Relaxed crystal structures

Mg4As2O9 (P-3c1), relaxed in HSE06:
{"group": "P-3c1", "cell": {"a": 4.997, "c": 13.508}, "sites": [["As", "4c", 0, 0, 0.1484], ["Mg", "4d", "1/3", "2/3", 0.0214], ["Mg", "4d", "1/3", "2/3", 0.3119], ["O", "6f", 0.274, 0, 0.25], ["O", "12g", 0.0278, 0.3287, 0.9103]]}

Ca4Sb2O9 (P-3c1), relaxed in HSE06:
{"group": "P-3c1", "cell": {"a": 5.635, "c": 14.838}, "sites": [["Sb", "4c", 0, 0, 0.1492], ["Ca", "4d", "1/3", "2/3", 0.0242], ["Ca", "4d", "1/3", "2/3", 0.3074], ["O", "6f", 0.2586, 0, 0.25], ["O", "12g", 0.0352, 0.3242, 0.9092]]}
